Relaxed structures from a DFT study of a C vacancy near the interface of SiO2 on 4H-SiC(11-20)

They can include metastable forms and reference structures, such as a clean host or a free molecule. Learned potentials proposed many of the starting structures, and made any amorphous part.

A periodic cell (C159H8O114Si212, charge +2), relaxed in HSE06:
493
Lattice="10.6618 10.0772 0 -10.6618 10.0772 0 0.455 0.5969 26.1351" pbc="T T T"
C -2.554 12.192 0.544
C 8.104 12.191 0.54
C -4.244 9.518 0.625
C 6.41 9.519 0.612
Si -7.861 10.226 0.627
Si 2.809 10.24 0.612
C -7.834 12.151 0.592
C 2.833 12.152 0.587
Si 4.576 5.183 0.727
C -6.111 7.075 0.667
C 4.552 7.075 0.665
Si -4.321 7.618 0.67
Si 6.348 7.618 0.67
Si -2.548 10.297 0.72
Si 8.119 10.288 0.726
Si 4.574 15.267 0.73
Si 1.025 2.625 0.768
C 0.937 4.529 0.787
C -4.324 4.597 0.833
Si -0.739 5.344 0.796
C -0.606 7.218 0.754
C -9.584 9.513 0.756
C 1.097 9.507 0.761
Si 1.038 12.723 0.755
Si -4.333 12.804 0.777
Si 6.335 12.805 0.774
C 0.935 14.608 0.792
C -4.323 14.672 0.831
Si -0.74 15.433 0.796
C -0.61 17.297 0.751
Si 1.173 7.662 0.889
Si 1.176 17.747 0.898
Si -1.642 2.721 2.144
Si 0.085 10.296 2.146
Si -1.655 12.814 2.146
Si 0.127 0.168 2.228
C 3.688 4.551 2.249
C -3.385 7.109 2.232
C 7.274 7.107 2.229
Si -1.618 7.763 2.229
C -6.987 9.614 2.201
C 3.66 9.606 2.195
C 9.014 9.657 2.239
Si -5.216 10.225 2.166
Si 5.466 10.23 2.164
Si -6.966 12.737 2.187
Si 3.706 12.751 2.173
Si -1.61 17.848 2.24
C 0.12 2.054 2.265
C -1.634 4.62 2.279
Si 1.917 5.134 2.287
Si -3.413 5.223 2.318
Si -6.941 7.711 2.254
Si 3.739 7.7 2.252
C -1.631 9.652 2.256
C -5.2 12.113 2.264
C 0.131 12.134 2.269
C 5.46 12.113 2.264
C 3.684 14.625 2.251
C -1.631 14.696 2.28
Si 1.913 15.242 2.296
Si -3.411 15.301 2.317
C 1.993 7.037 2.375
C 1.986 17.107 2.382
C -4.302 9.616 3.728
C 6.353 9.614 3.727
Si 2.906 10.284 3.741
C -7.868 12.135 3.743
C 2.787 12.131 3.742
C -2.529 12.166 3.725
C 8.132 12.165 3.725
Si 1.012 2.666 3.797
C -4.312 4.572 3.82
C 1.019 4.562 3.823
Si -0.756 5.184 3.815
Si 4.582 5.193 3.788
C -6.046 7.098 3.778
C -0.748 7.128 3.79
C 4.616 7.097 3.778
Si 1.039 7.521 3.84
Si -4.282 7.731 3.771
Si 6.389 7.728 3.77
C -9.634 9.609 3.767
Si -7.861 10.241 3.752
Si -2.547 10.281 3.766
Si 8.132 10.272 3.765
Si -4.319 12.76 3.787
Si 1.014 12.769 3.8
Si 6.353 12.761 3.787
C -4.311 14.648 3.819
C 1.018 14.635 3.826
Si -0.751 15.294 3.815
Si 4.58 15.277 3.788
C -0.743 17.191 3.789
Si 1.038 17.797 3.83
Si 0.134 0.165 5.312
C 0.127 2.058 5.327
Si -1.646 2.687 5.297
C -1.643 4.582 5.336
C 3.691 4.573 5.321
Si -3.422 5.205 5.343
C -3.404 7.104 5.312
C 7.257 7.104 5.312
Si -6.96 7.723 5.312
Si -1.643 7.723 5.338
Si 3.718 7.711 5.311
C -6.972 9.612 5.293
C -1.644 9.616 5.291
C 3.665 9.604 5.289
C 9.012 9.624 5.302
Si -5.201 10.244 5.288
Si 5.476 10.25 5.284
C -5.198 12.137 5.317
C 0.13 12.134 5.324
C 5.46 12.136 5.316
Si -6.978 12.753 5.296
Si -1.663 12.78 5.295
Si 3.691 12.768 5.311
C 3.687 14.649 5.319
C -1.64 14.657 5.335
Si -3.419 15.286 5.343
Si 1.916 15.284 5.347
Si -1.634 17.811 5.322
Si 1.92 5.171 5.353
C 1.931 7.104 5.364
Si 0.065 10.292 5.424
C 1.925 17.175 5.351
C -6.074 7.1 6.841
C 4.587 7.101 6.841
Si -4.303 7.724 6.85
Si 6.364 7.725 6.848
C -9.641 9.616 6.849
C -4.308 9.614 6.827
C 1.029 9.606 6.837
C 6.343 9.614 6.827
Si -7.863 10.243 6.839
Si 2.804 10.254 6.849
Si 8.128 10.25 6.842
C -7.867 12.138 6.832
C -2.535 12.144 6.836
C 2.796 12.139 6.834
C 8.124 12.144 6.836
Si 1.017 2.679 6.868
C -4.308 4.575 6.867
C 1.023 4.574 6.875
Si -0.752 5.203 6.872
Si 4.582 5.203 6.863
C -0.746 7.104 6.856
Si 1.022 7.715 6.89
Si -2.545 10.257 6.861
Si -4.318 12.765 6.86
Si 1.028 12.774 6.882
Si 6.35 12.764 6.862
C -4.307 14.653 6.868
C 1.023 14.652 6.871
Si -0.751 15.29 6.869
Si 4.581 15.284 6.861
C -0.745 17.183 6.854
Si 1.031 17.805 6.874
C 0.125 2.065 8.403
Si -1.649 2.688 8.389
C -1.641 4.577 8.392
C 3.692 4.574 8.39
Si -3.416 5.207 8.402
Si 1.919 5.203 8.414
C -3.41 7.103 8.379
C 1.922 7.103 8.399
C 7.252 7.104 8.378
Si -6.965 7.724 8.379
Si -1.64 7.726 8.398
Si 3.699 7.723 8.381
C -6.976 9.613 8.373
C -1.647 9.618 8.377
C 3.683 9.613 8.37
C 9.011 9.619 8.376
Si -5.203 10.247 8.381
Si 5.461 10.248 8.381
Si 0.118 10.257 8.409
C -5.203 12.14 8.391
C 0.126 12.143 8.402
C 5.459 12.14 8.391
Si -6.981 12.761 8.379
Si -1.651 12.773 8.391
Si 3.686 12.767 8.386
C -1.64 14.657 8.391
C 3.691 14.652 8.389
Si -3.415 15.287 8.402
Si 1.918 15.287 8.411
C 1.922 17.18 8.398
Si -1.635 17.807 8.39
Si 0.128 20.325 8.392
C -4.301 4.576 9.932
C 1.03 4.577 9.941
Si -0.745 5.207 9.927
Si 4.586 5.204 9.931
C -6.068 7.098 9.897
C -0.737 7.104 9.918
C 4.593 7.098 9.896
Si -4.296 7.727 9.918
Si 1.032 7.727 9.938
Si 6.368 7.728 9.916
C -9.649 9.622 9.926
C -4.315 9.618 9.912
C 1.015 9.62 9.923
C 6.345 9.618 9.912
Si -7.871 10.243 9.918
Si -2.543 10.25 9.924
Si 2.793 10.245 9.92
Si 8.122 10.248 9.918
C -7.875 12.135 9.899
C -2.542 12.143 9.919
C 2.787 12.136 9.9
C 8.119 12.143 9.92
Si -4.319 12.766 9.94
Si 6.345 12.765 9.941
C -4.301 14.654 9.932
C 1.029 14.655 9.941
Si -0.745 15.289 9.926
Si 4.586 15.283 9.931
C -0.738 17.183 9.917
Si 1.033 17.808 9.934
Si 1.013 2.688 9.954
Si 1.015 12.771 9.958
C -3.38 7.106 11.438
C 7.282 7.106 11.437
Si -6.957 7.714 11.429
Si 3.706 7.713 11.429
C -6.984 9.604 11.449
C -1.655 9.623 11.447
C 3.678 9.604 11.448
C 9.007 9.624 11.447
Si -6.994 12.758 11.434
Si 3.669 12.76 11.437
C 0.11 2.081 11.507
Si -1.66 2.692 11.463
C -1.628 4.58 11.451
C 3.697 4.563 11.457
Si -3.404 5.208 11.467
Si 1.931 5.21 11.48
C 1.932 7.105 11.456
Si -1.611 7.736 11.461
Si -5.221 10.253 11.454
Si 0.118 10.261 11.475
Si 5.442 10.254 11.453
C -5.218 12.145 11.475
C 5.444 12.145 11.475
C 0.11 12.159 11.506
Si -1.66 12.771 11.463
C 3.696 14.641 11.457
C -1.628 14.658 11.451
Si -3.404 15.287 11.466
Si 1.931 15.29 11.48
C 1.931 17.182 11.456
Si -1.61 17.814 11.459
Si 0.12 20.337 11.473
C -6.01 7.037 12.893
C 4.652 7.037 12.892
C -7.928 12.113 12.906
C 2.733 12.114 12.906
C -4.283 4.572 13.013
C 1.081 4.623 13.044
Si -0.711 5.233 12.968
Si 4.599 5.16 13.004
C -0.706 7.115 12.995
Si -4.278 7.742 12.952
Si 1.075 7.745 13.011
Si 6.385 7.742 12.951
C -4.358 9.632 12.979
C 0.999 9.622 12.999
C 6.304 9.632 12.979
Si -7.897 10.234 12.986
Si -2.58 10.23 12.983
Si 2.765 10.235 12.986
Si 8.083 10.229 12.982
C -2.578 12.126 12.987
C 8.083 12.126 12.988
Si -4.332 12.766 13.034
Si 6.33 12.766 13.035
C -4.283 14.649 13.013
C 1.081 14.701 13.044
Si 4.598 15.238 13.005
Si -0.711 15.311 12.967
C -0.706 17.193 12.995
Si 1.075 17.824 13.01
C 0.999 19.699 13.001
Si 1.016 2.725 13.061
Si 1.016 12.804 13.062
Si -1.684 2.734 14.437
Si -6.802 7.687 14.392
Si 3.861 7.686 14.391
Si -7.093 12.675 14.43
Si 3.569 12.675 14.431
Si -1.685 12.813 14.437
C -1.626 4.614 14.47
Si -3.376 5.305 14.493
C -3.4 7.165 14.495
C 2.078 7.211 14.525
C 7.262 7.165 14.494
Si -1.641 7.704 14.521
C -6.948 9.528 14.479
C 3.714 9.528 14.478
C -1.675 9.56 14.457
C 8.987 9.561 14.458
Si 0.033 10.222 14.504
Si 10.696 10.221 14.504
C -1.626 14.692 14.47
Si -3.376 15.383 14.492
C 2.078 17.289 14.526
Si -1.64 17.782 14.521
C 0.061 2.042 14.586
C 3.724 4.5 14.582
Si 1.994 5.331 14.594
Si -5.219 10.226 14.572
Si 5.444 10.226 14.572
C -5.305 12.123 14.558
C 0.06 12.119 14.586
C 5.356 12.123 14.558
C 3.724 14.578 14.582
Si 1.994 15.409 14.594
H -2.168 9.937 15.361
H 8.494 9.937 15.361
H -7.788 12.161 15.625
H 2.872 12.161 15.625
O -5.901 7.272 15.724
O 4.76 7.272 15.723
O -4.233 5.012 15.849
O 0.961 5.065 15.816
O -0.961 6.926 15.839
O -7.605 9.484 15.785
O -4.461 9.471 15.82
O 0.561 9.467 15.848
O 3.057 9.484 15.783
O 6.2 9.471 15.819
O -4.233 15.09 15.849
O 0.96 15.141 15.816
O -0.961 17.004 15.839
Si -0.644 5.319 15.906
O -5.188 12.772 15.852
O 5.472 12.772 15.853
Si -0.645 15.397 15.905
O 0.56 19.545 15.85
O 0.337 2.443 15.969
Si -4.368 7.828 15.967
Si 6.294 7.828 15.967
Si 1.786 8.414 15.954
O -2.205 12.422 15.956
O 8.459 12.421 15.957
O 0.335 12.518 15.971
Si -5.672 14.359 15.983
Si 4.989 14.359 15.983
Si 1.785 18.492 15.956
Si -0.971 2.815 16.931
Si -0.973 12.893 16.931
O -1.057 4.432 17.206
O -1.059 14.51 17.205
O 1.665 7.626 17.345
O 1.667 17.705 17.348
O 4.36 4.598 17.42
O -3.728 7.502 17.424
O 6.932 7.502 17.424
O 4.359 14.677 17.42
O -0.961 2.081 18.331
O -0.967 12.161 18.333
Si 1.719 7.798 18.946
Si -3.508 8.128 18.915
Si 7.153 8.127 18.915
Si 1.718 17.879 18.949
O -2.067 8.877 18.981
O 8.594 8.875 18.98
Si -6.118 14.353 18.983
Si 4.544 14.354 18.983
O -7.371 8.04 19.24
O 3.293 8.037 19.234
O -4.819 9.05 19.152
O 5.842 9.052 19.151
O 0.614 8.915 19.348
O -6.657 12.884 19.287
O 4.019 12.88 19.285
O 0.613 18.997 19.347
O -4.559 14.41 19.373
O 6.102 14.423 19.373
O -6.956 10.434 19.632
O 3.699 10.431 19.63
O 1.385 6.476 19.828
O 1.382 16.558 19.833
Si -1.343 2.126 19.895
O 3.722 5.314 19.879
Si -6.265 9.025 19.864
Si 4.395 9.024 19.86
Si -1.343 12.203 19.899
O 3.713 15.384 19.879
Si -0.837 9.218 19.997
Si -0.839 19.296 19.997
O -3.469 7.087 20.143
O 7.188 7.085 20.141
O -2.891 12.55 20.132
O 7.771 12.558 20.119
Si -7.357 11.827 20.25
Si 3.308 11.828 20.246
O 1.717 2.006 20.262
O 1.722 12.094 20.258
O -0.98 10.75 20.449
O 9.673 10.75 20.45
Si -3.784 13.781 20.644
Si 6.88 13.786 20.639
O -0.493 3.21 20.734
O -0.493 13.286 20.737
Si 2.453 5.71 20.783
Si 2.449 15.791 20.787
Si 0.99 2.993 21.308
O -2.924 4.877 21.333
Si 0.991 13.074 21.309
O -2.925 14.952 21.331
O 1.735 4.417 21.412
O -0.937 8.432 21.399
O -6.07 8.658 21.425
O 4.588 8.656 21.422
O 1.729 14.5 21.422
O -0.937 18.507 21.396
Si -3.489 6.36 21.583
Si -3.488 16.436 21.581
O -6.931 11.872 21.806
O 3.733 11.87 21.803
O -4.825 13.312 21.765
O 5.838 13.311 21.758
O 3.018 6.613 22.01
O 3.019 16.693 22.012
O -5.003 6.371 22.167
O 5.66 6.371 22.168
Si -6.257 7.371 22.38
Si 4.405 7.368 22.375
O -2.555 7.014 22.732
Si -5.653 12.291 22.671
Si 5.015 12.289 22.664
O -2.552 17.088 22.729
O 1.012 2.318 22.793
Si -1.674 8.359 22.818
O 1.016 12.393 22.794
Si -1.672 18.435 22.819
O -4.761 11.007 23.019
O 5.903 11.006 23.015
O -2.663 9.581 23.172
O 7.994 9.577 23.162
O -6.263 7.878 23.916
O 4.394 7.88 23.912
Si -3.469 10.743 23.94
Si 7.196 10.738 23.938
O -0.53 8.277 23.978
O -2.571 12.095 23.967
O 8.086 12.095 23.965
O -6.121 12.986 24.044
O 4.542 12.986 24.037
O -0.533 18.354 23.978
O -0.617 3.776 24.08
O -0.613 13.849 24.084
Si 0.862 3.135 24.17
Si 0.863 13.209 24.17
O 2.223 4.024 24.37
O 2.223 14.098 24.377
O -3.066 4.552 24.466
O -3.066 14.63 24.463
Si -2.011 3.299 24.764
Si -2.012 13.381 24.763
Si 3.643 3.663 25.127
Si 3.652 13.746 25.118
Si -6.703 8.342 25.38
Si 3.967 8.339 25.377
Si -0.363 8.963 25.414
O -4.164 10.482 25.414
O 6.481 10.471 25.404
Si -0.358 19.05 25.412
Si -2.89 5.789 25.522
O -3.207 7.41 25.488
O 7.447 7.406 25.484
O -6.785 9.978 25.497
O 3.871 9.977 25.497
Si -2.89 15.866 25.521
O 0.766 2.447 25.642
O 4.318 5.088 25.553
O 0.97 9.939 25.569
O -1.495 10.108 25.562
O 9.147 10.1 25.553
O 0.772 12.518 25.647
O 4.323 15.165 25.553
O 0.967 20.024 25.552
O -1.282 5.651 25.702
O 2.479 7.738 25.725
H -4.641 12.96 25.744
H 6.012 12.964 25.749
O -1.285 15.719 25.704
O 2.475 17.814 25.722
H 1.915 5.52 26.048
H 1.915 15.604 26.056

A periodic cell (C159H8O114Si212, charge +1, net moment 1 μB), relaxed in HSE06:
493
Lattice="10.6618 10.0772 0 -10.6618 10.0772 0 0.455 0.5969 26.1351" pbc="T T T"
C -2.549 12.204 0.541
C 8.11 12.203 0.54
C -4.218 9.531 0.637
C 6.42 9.53 0.612
Si -7.854 10.242 0.631
Si 2.817 10.248 0.588
C -7.831 12.167 0.597
C 2.839 12.17 0.573
Si 4.575 5.198 0.738
C -6.1 7.092 0.666
C 4.552 7.086 0.676
Si -4.306 7.632 0.678
Si 6.346 7.63 0.675
C 1.097 9.535 0.697
Si -2.511 10.305 0.739
Si 8.125 10.299 0.726
Si 1.042 12.75 0.741
Si 4.582 15.282 0.729
C -0.606 17.314 0.749
Si 1.032 2.651 0.783
C -4.317 4.611 0.835
C 0.946 4.556 0.807
Si -0.73 5.367 0.806
C -0.599 7.238 0.757
C -9.577 9.527 0.757
Si -4.328 12.812 0.779
Si 6.34 12.818 0.776
C 0.943 14.635 0.776
C -4.324 14.682 0.835
Si -0.737 15.448 0.795
Si 1.178 7.696 0.916
Si 1.182 17.761 0.899
Si -1.637 2.735 2.147
Si 0.186 10.332 2.132
Si -1.645 12.828 2.138
Si 0.131 0.18 2.23
C -3.373 7.122 2.236
C 7.275 7.117 2.23
Si -1.597 7.785 2.245
C -6.978 9.625 2.202
C 3.677 9.622 2.168
C 9.018 9.667 2.239
Si -5.203 10.235 2.171
Si 5.464 10.238 2.158
C 0.13 12.18 2.238
Si -6.965 12.756 2.194
Si 3.708 12.761 2.167
C 3.689 14.639 2.244
Si -1.609 17.858 2.241
C 0.123 2.065 2.271
C -1.627 4.63 2.284
C 3.681 4.573 2.258
Si -3.403 5.235 2.323
Si 1.909 5.186 2.319
Si -6.935 7.722 2.255
Si 3.728 7.722 2.263
C -1.574 9.673 2.267
C -5.198 12.125 2.265
C 5.465 12.122 2.259
C -1.631 14.712 2.277
Si -3.409 15.312 2.32
Si 1.916 15.251 2.292
C 1.969 7.1 2.431
C 1.991 17.118 2.381
C -4.288 9.622 3.728
C 6.352 9.62 3.723
Si 2.806 10.291 3.669
C -7.865 12.142 3.745
C -2.521 12.169 3.718
C 2.791 12.151 3.725
C 8.133 12.171 3.725
Si 1.015 2.68 3.803
C -4.31 4.577 3.819
C 1.02 4.568 3.837
Si -0.749 5.204 3.823
Si 4.584 5.203 3.793
C -6.042 7.105 3.778
C -0.755 7.122 3.804
C 4.616 7.105 3.783
Si -4.275 7.737 3.774
Si 6.386 7.734 3.771
C -9.63 9.615 3.767
Si -7.856 10.249 3.752
Si -2.519 10.281 3.765
Si 8.129 10.278 3.764
Si -4.308 12.764 3.787
Si 1.014 12.768 3.783
Si 6.352 12.765 3.784
C 1.019 14.642 3.821
C -4.308 14.653 3.821
Si -0.748 15.297 3.812
Si 4.582 15.283 3.786
C -0.741 17.197 3.788
Si 1.041 17.802 3.829
Si 1.011 7.673 3.932
C 3.624 9.612 5.249
Si 0.134 0.169 5.311
C 0.128 2.06 5.33
Si -1.645 2.692 5.297
C -1.643 4.581 5.341
C 3.694 4.571 5.324
Si -3.421 5.205 5.345
C -3.412 7.1 5.319
C 7.26 7.103 5.312
Si -6.958 7.725 5.311
Si -1.651 7.72 5.34
Si 3.702 7.718 5.312
C -6.966 9.615 5.292
C -1.655 9.608 5.306
C 9.012 9.626 5.3
Si -5.191 10.246 5.287
Si 5.445 10.249 5.266
C -5.193 12.137 5.316
C 0.147 12.078 5.298
C 5.457 12.137 5.31
Si -6.973 12.757 5.297
Si -1.641 12.755 5.287
Si 3.686 12.765 5.296
C -1.632 14.645 5.332
C 3.688 14.651 5.316
Si -3.412 15.281 5.342
Si 1.916 15.282 5.341
C 1.927 17.176 5.35
Si -1.633 17.812 5.32
Si 1.92 5.18 5.363
C 1.936 7.078 5.398
Si 0.113 10.176 5.38
C -6.076 7.098 6.842
C 4.587 7.103 6.842
Si 6.361 7.725 6.843
C -9.64 9.615 6.848
C -4.309 9.613 6.832
C 6.331 9.615 6.815
Si -7.861 10.243 6.837
Si 2.795 10.244 6.836
Si 8.119 10.249 6.835
C -7.865 12.137 6.833
C -2.529 12.139 6.833
C 2.798 12.133 6.827
C 8.122 12.142 6.835
Si 1.017 2.678 6.87
C -4.31 4.572 6.868
C 1.023 4.567 6.885
Si -0.751 5.202 6.874
Si 4.583 5.204 6.86
C -0.745 7.1 6.864
Si -4.305 7.724 6.851
Si 1.031 7.707 6.909
C 1.029 9.595 6.882
Si -2.538 10.25 6.858
Si 1.024 12.747 6.858
Si -4.31 12.763 6.856
Si 6.346 12.761 6.856
C 1.023 14.637 6.863
C -4.304 14.652 6.868
Si -0.748 15.282 6.863
Si 4.579 15.281 6.857
C -0.744 17.179 6.851
Si 1.031 17.803 6.87
C 0.123 2.06 8.405
Si -1.651 2.685 8.387
C -1.642 4.574 8.395
C 3.694 4.571 8.391
Si -3.417 5.204 8.4
Si 1.919 5.197 8.418
C -3.411 7.099 8.381
C 1.925 7.092 8.42
C 7.251 7.103 8.376
Si -6.967 7.721 8.376
Si -1.639 7.723 8.399
Si 3.698 7.72 8.381
C -6.977 9.61 8.373
C -1.649 9.613 8.384
C 3.683 9.609 8.366
C 9.007 9.616 8.371
Si -5.203 10.244 8.379
Si 0.121 10.248 8.413
Si 5.457 10.243 8.373
C -5.201 12.138 8.39
C 0.127 12.136 8.398
C 5.457 12.136 8.389
Si -6.979 12.759 8.376
Si -1.648 12.767 8.385
Si 3.682 12.76 8.376
C 3.689 14.647 8.386
C -1.639 14.653 8.389
Si -3.414 15.285 8.398
Si 1.915 15.277 8.402
C 1.92 17.174 8.395
Si -1.636 17.804 8.385
Si 0.125 20.322 8.388
C -4.303 4.573 9.932
C 1.028 4.571 9.947
Si -0.745 5.204 9.927
Si 4.587 5.201 9.929
C -6.07 7.094 9.896
C -0.738 7.1 9.923
C 4.594 7.095 9.898
Si -4.297 7.724 9.916
Si 1.032 7.724 9.946
Si 6.367 7.725 9.913
C -9.651 9.618 9.924
C -4.317 9.614 9.914
C 1.013 9.617 9.937
C 6.344 9.615 9.908
Si -7.873 10.239 9.914
Si -2.543 10.245 9.922
Si 2.79 10.24 9.914
Si 8.12 10.245 9.913
C -7.875 12.132 9.899
C -2.542 12.14 9.918
C 2.786 12.132 9.896
C 8.117 12.139 9.92
Si -4.318 12.763 9.936
Si 1.013 12.765 9.949
Si 6.343 12.761 9.936
C -4.3 14.651 9.931
C 1.028 14.65 9.938
Si -0.745 15.285 9.921
Si 4.584 15.278 9.925
C -0.739 17.179 9.915
Si 1.032 17.803 9.929
Si 1.012 2.684 9.952
C -3.381 7.102 11.439
C 7.281 7.103 11.437
Si -6.958 7.711 11.425
Si 3.705 7.71 11.428
C -6.986 9.601 11.448
C 3.677 9.601 11.446
C 9.005 9.62 11.444
Si 5.441 10.25 11.448
Si -6.995 12.755 11.431
Si 3.667 12.755 11.43
C -1.628 14.655 11.449
C 0.109 2.077 11.507
Si -1.661 2.688 11.461
C -1.629 4.576 11.453
C 3.696 4.56 11.458
Si -3.406 5.205 11.464
Si 1.93 5.206 11.481
C 1.931 7.101 11.465
Si -1.612 7.732 11.461
C -1.656 9.62 11.451
Si -5.222 10.25 11.451
Si 0.118 10.257 11.478
C -5.218 12.142 11.474
C 5.442 12.141 11.474
C 0.109 12.156 11.505
Si -1.661 12.767 11.459
C 3.695 14.637 11.455
Si -3.404 15.283 11.463
Si 1.929 15.285 11.474
C 1.929 17.178 11.454
Si -1.611 17.811 11.454
Si 0.118 20.332 11.469
C -6.012 7.034 12.892
C 4.652 7.034 12.894
Si -4.279 7.739 12.949
Si 6.384 7.739 12.948
C -7.929 12.11 12.906
C 2.732 12.11 12.904
C -4.285 4.569 13.013
C 1.08 4.62 13.048
Si -0.712 5.229 12.968
Si 4.598 5.157 13.003
C -0.707 7.112 12.999
Si 1.074 7.743 13.014
C -4.359 9.629 12.979
C 0.998 9.619 13.005
C 6.303 9.629 12.977
Si -7.899 10.231 12.983
Si -2.581 10.226 12.983
Si 2.764 10.231 12.983
Si 8.081 10.226 12.978
C -2.579 12.123 12.986
C 8.082 12.123 12.989
Si -4.333 12.763 13.031
Si 6.328 12.763 13.032
C -4.284 14.646 13.012
C 1.08 14.698 13.042
Si 4.597 15.234 13
Si -0.712 15.308 12.963
C -0.707 17.19 12.993
Si 1.074 17.82 13.006
C 0.997 19.696 12.999
Si 1.015 2.722 13.058
Si 1.015 12.801 13.058
Si -1.686 2.731 14.437
Si -6.803 7.684 14.389
Si 3.86 7.684 14.392
Si -7.094 12.672 14.428
Si 3.567 12.672 14.426
Si -1.686 12.81 14.433
C -1.628 4.611 14.472
Si -3.378 5.302 14.491
C -3.402 7.162 14.494
C 2.078 7.209 14.53
C 7.261 7.162 14.494
Si -1.642 7.702 14.521
C -6.95 9.526 14.477
C 3.714 9.525 14.477
C -1.676 9.558 14.46
C 8.986 9.557 14.455
Si 0.033 10.219 14.506
Si 10.694 10.219 14.5
C -1.627 14.689 14.467
Si -3.377 15.38 14.49
C 2.076 17.286 14.524
Si -1.641 17.779 14.517
C 0.059 2.039 14.584
C 3.724 4.498 14.583
Si 1.993 5.328 14.595
Si -5.22 10.223 14.569
Si 5.443 10.223 14.568
C -5.306 12.12 14.557
C 0.058 12.117 14.585
C 5.354 12.12 14.556
C 3.722 14.575 14.579
Si 1.992 15.406 14.59
H -2.169 9.934 15.364
H 8.493 9.934 15.358
H -7.787 12.159 15.625
H 2.872 12.16 15.623
O -5.904 7.271 15.723
O 4.76 7.272 15.725
O -4.235 5.01 15.849
O 0.959 5.064 15.819
O -0.964 6.924 15.842
O -7.607 9.482 15.783
O -4.464 9.47 15.819
O 3.056 9.485 15.783
O 6.2 9.47 15.818
O -4.232 15.087 15.848
O 0.96 15.139 15.814
O -0.962 17.001 15.837
O 0.558 19.543 15.848
Si -0.646 5.317 15.905
O 0.559 9.466 15.853
O -5.187 12.769 15.851
O 5.472 12.771 15.851
Si -0.645 15.395 15.901
O 0.339 2.441 15.967
Si -4.37 7.826 15.965
Si 6.294 7.827 15.965
Si 1.785 8.414 15.956
O -2.207 12.421 15.953
O 8.462 12.417 15.96
O 0.332 12.517 15.97
Si -5.672 14.355 15.982
Si 4.986 14.358 15.979
Si 1.782 18.49 15.951
Si -0.966 2.813 16.93
Si -0.976 12.892 16.928
O -1.057 4.43 17.207
O -1.06 14.509 17.203
O 1.666 7.63 17.35
O 1.662 17.705 17.345
O 4.363 4.594 17.421
O -3.729 7.503 17.422
O 6.933 7.503 17.423
O 4.354 14.678 17.415
O -0.945 2.083 18.334
O -0.975 12.158 18.329
Si -3.511 8.132 18.912
Si 7.154 8.126 18.915
Si 1.714 17.889 18.945
Si 1.714 7.808 18.95
O -2.072 8.884 18.981
O 8.592 8.88 18.98
Si -6.118 14.364 18.987
Si 4.544 14.37 18.98
O -4.821 9.056 19.144
O -7.376 8.059 19.232
O 3.284 8.06 19.242
O 5.842 9.046 19.155
O 0.606 8.924 19.347
O -6.667 12.903 19.306
O 4.006 12.904 19.295
O 0.608 19.007 19.341
O -4.559 14.417 19.377
O 6.105 14.431 19.361
O -6.945 10.45 19.627
O 3.725 10.451 19.632
O 1.382 6.487 19.833
O 1.382 16.57 19.83
Si -1.336 2.134 19.896
O 3.725 5.338 19.868
Si -6.266 9.036 19.86
Si 4.397 9.034 19.87
Si -1.345 12.21 19.896
O 3.723 15.415 19.868
Si -0.844 9.225 20
Si -0.842 19.302 19.998
O -3.477 7.093 20.14
O 7.196 7.082 20.139
O -2.892 12.559 20.134
O 7.778 12.573 20.106
O 1.718 1.997 20.279
Si -7.355 11.832 20.264
Si 3.311 11.838 20.254
O 1.722 12.087 20.259
O -0.985 10.758 20.451
O 9.667 10.756 20.452
Si 6.882 13.796 20.63
O -0.487 3.213 20.74
O -0.487 13.297 20.72
Si -3.785 13.788 20.65
Si 2.456 5.719 20.781
Si 2.455 15.804 20.78
Si 0.995 2.996 21.319
O -2.927 4.887 21.328
Si 0.994 13.081 21.299
O -2.926 14.957 21.339
O 1.747 4.418 21.401
O -0.943 8.438 21.399
O -6.072 8.665 21.419
O 4.585 8.664 21.431
O 1.743 14.503 21.397
O -0.933 18.512 21.396
Si -3.496 6.369 21.582
Si -3.486 16.444 21.586
O 5.836 13.316 21.74
O -6.924 11.865 21.818
O 3.732 11.881 21.811
O -4.831 13.317 21.765
O 3.018 6.618 22.01
O 3.016 16.705 22.009
O -5.011 6.377 22.163
O 5.66 6.379 22.164
Si -6.26 7.383 22.382
Si 4.403 7.373 22.385
O -2.566 7.027 22.728
Si -5.649 12.298 22.684
Si 5.02 12.303 22.665
O -2.552 17.103 22.728
O 1.021 2.333 22.806
Si -1.679 8.368 22.823
O 1.014 12.413 22.785
Si -1.669 18.449 22.822
O -4.751 11.022 23.037
O 5.912 11.022 23.013
O -2.659 9.596 23.172
O 8 9.595 23.154
O -6.264 7.898 23.913
O 4.388 7.87 23.921
Si 7.205 10.756 23.94
O -0.539 8.271 23.979
Si -3.452 10.761 23.953
O -2.556 12.113 23.96
O 8.092 12.115 23.959
O -6.125 13.004 24.046
O 4.556 13.015 24.03
O -0.528 18.371 23.977
O -0.613 3.791 24.077
O -0.609 13.875 24.074
Si 0.867 3.156 24.182
Si 0.869 13.235 24.16
O 2.227 4.046 24.375
O 2.234 14.119 24.356
O -3.056 4.571 24.467
O -3.063 14.643 24.465
Si -2.005 3.315 24.77
Si -2.002 13.397 24.768
Si 3.645 3.681 25.137
Si 3.658 13.768 25.114
Si 3.967 8.344 25.389
Si -6.694 8.361 25.384
Si -0.347 8.975 25.407
O -4.14 10.499 25.426
O 6.492 10.486 25.402
Si -0.352 19.068 25.414
Si -2.879 5.803 25.53
O -3.198 7.423 25.491
O 7.443 7.417 25.485
O 0.997 9.935 25.497
O -6.776 9.998 25.498
O 3.888 9.984 25.471
O 9.156 10.121 25.546
O 4.33 15.189 25.546
Si -2.893 15.877 25.527
O 4.324 5.103 25.558
O -1.475 10.125 25.565
O 0.78 12.543 25.629
O 0.973 20.043 25.551
O 0.77 2.474 25.654
O -1.272 5.663 25.709
H -4.641 12.975 25.746
H 6.021 12.982 25.746
O -1.285 15.737 25.704
O 2.482 17.835 25.721
O 2.489 7.74 25.76
H 1.921 15.646 26.046
H 1.927 5.548 26.071
